Relaxed structures from a DFT study of Mo on W's site next to a vacancy of Se in WSe2 (P63/mmc); 2H polytype, at the measured lattice

They can include metastable forms, forms that only their symmetry keeps from distorting, and reference structures, such as a clean host or a free molecule. Many lattices were held, and may come from another functional. Learned potentials proposed many of the starting structures, and made any amorphous part.

A supercell with the defect (1 Mo, 79 Se and 39 W atoms), relaxed in r2SCAN:
119
Lattice="6.564 -11.3692 0 3.282 0 12.96 -11.487 -8.5269 0" pbc="T T T"
Se -3.283 -18.947 1.567
Se -4.924 -16.106 1.573
Se -1.642 -16.106 1.57
Se -6.565 -13.265 1.571
Se -3.283 -13.265 1.57
Se 0 -13.265 1.574
Se 3.28 -13.266 1.577
Se -8.204 -10.423 1.566
Se -4.924 -10.422 1.569
Se -1.642 -10.422 1.572
Se 1.64 -10.422 1.575
Se 4.921 -10.42 1.577
Se -6.564 -7.579 1.569
Se -3.282 -7.579 1.572
Se -0.001 -7.579 1.573
Se 3.281 -7.579 1.575
Se -4.923 -4.737 1.573
Se -1.642 -4.738 1.574
Se 1.64 -4.738 1.572
Se -0.001 -1.897 1.572
W -4.922 -18.002 3.242
W -1.642 -18.003 3.239
W -6.564 -15.159 3.243
W -3.283 -15.159 3.241
W -0.001 -15.16 3.242
W -8.206 -12.315 3.24
W -4.924 -12.316 3.24
W -1.642 -12.317 3.24
W 1.641 -12.316 3.245
W 4.925 -12.317 3.243
W -9.845 -9.474 3.233
W -6.567 -9.475 3.238
W -3.284 -9.474 3.24
W -0.001 -9.474 3.242
W 3.282 -9.474 3.245
W -4.924 -6.633 3.24
W -1.641 -6.632 3.243
W 1.64 -6.631 3.243
W -3.282 -3.791 3.244
W 0.001 -3.789 3.243
Se -3.281 -18.956 4.908
Se -4.922 -16.109 4.911
Se -1.642 -16.11 4.909
Se -6.566 -13.262 4.91
Se -3.283 -13.264 4.909
Se -0.002 -13.265 4.911
Se 3.284 -13.264 4.913
Se -8.21 -10.419 4.908
Se -4.926 -10.42 4.908
Se -1.643 -10.421 4.909
Se 1.64 -10.421 4.913
Se 4.926 -10.423 4.912
Se -6.567 -7.581 4.908
Se -3.284 -7.58 4.91
Se 0 -7.579 4.912
Se 3.282 -7.579 4.913
Se -4.925 -4.739 4.911
Se -1.639 -4.736 4.913
Se 1.642 -4.735 4.912
Se 0.007 -1.892 4.91
Se -3.281 -15.173 8.025
Se -0.004 -15.179 8.029
Se 3.296 -15.156 8.034
Se -4.932 -12.311 8.026
Se -1.635 -12.316 8.026
Se 1.667 -12.317 8.034
Se -3.295 -9.467 8.031
Se 0.012 -9.466 8.037
Se -4.944 -6.646 8.045
Se -1.628 -6.612 8.038
Se 4.925 -6.633 8.035
Se -1.695 -18.095 8.067
Se 5.027 -12.314 8.069
Se 6.613 -9.557 8.067
Se -6.656 -9.476 8.062
Se 3.312 -9.482 8.053
Se 1.651 -6.603 8.053
Se 0.058 -3.694 8.074
Se 3.243 -3.711 8.065
W -1.65 -16.128 9.698
W 1.643 -16.109 9.699
W -3.281 -13.266 9.69
W 0.009 -13.271 9.692
W 3.309 -13.265 9.704
W -4.941 -10.42 9.698
W -1.641 -10.419 9.694
W 1.652 -10.424 9.705
W 4.955 -10.436 9.733
W -6.587 -7.602 9.725
W -3.28 -7.573 9.7
W 0.006 -7.569 9.706
W 3.292 -7.576 9.709
W 6.575 -7.592 9.7
W -1.624 -4.715 9.706
W 1.654 -4.702 9.73
W 4.919 -4.724 9.7
W 8.199 -10.536 9.777
W 0.101 -1.827 9.78
Mo 3.188 -1.839 9.767
Se -1.666 -18.013 11.39
Se -3.277 -15.16 11.361
Se -0.004 -15.166 11.362
Se 3.287 -15.158 11.368
Se -4.919 -12.315 11.36
Se -1.636 -12.319 11.357
Se 1.651 -12.324 11.365
Se 4.946 -12.334 11.399
Se -6.582 -9.495 11.387
Se -3.285 -9.473 11.362
Se 0.001 -9.474 11.367
Se 3.29 -9.474 11.38
Se 6.594 -9.475 11.397
Se -4.923 -6.633 11.372
Se -1.637 -6.619 11.37
Se 1.649 -6.625 11.379
Se 4.936 -6.626 11.368
Se 0.004 -3.755 11.396
Se 3.299 -3.759 11.39
Se 1.651 -0.947 11.514
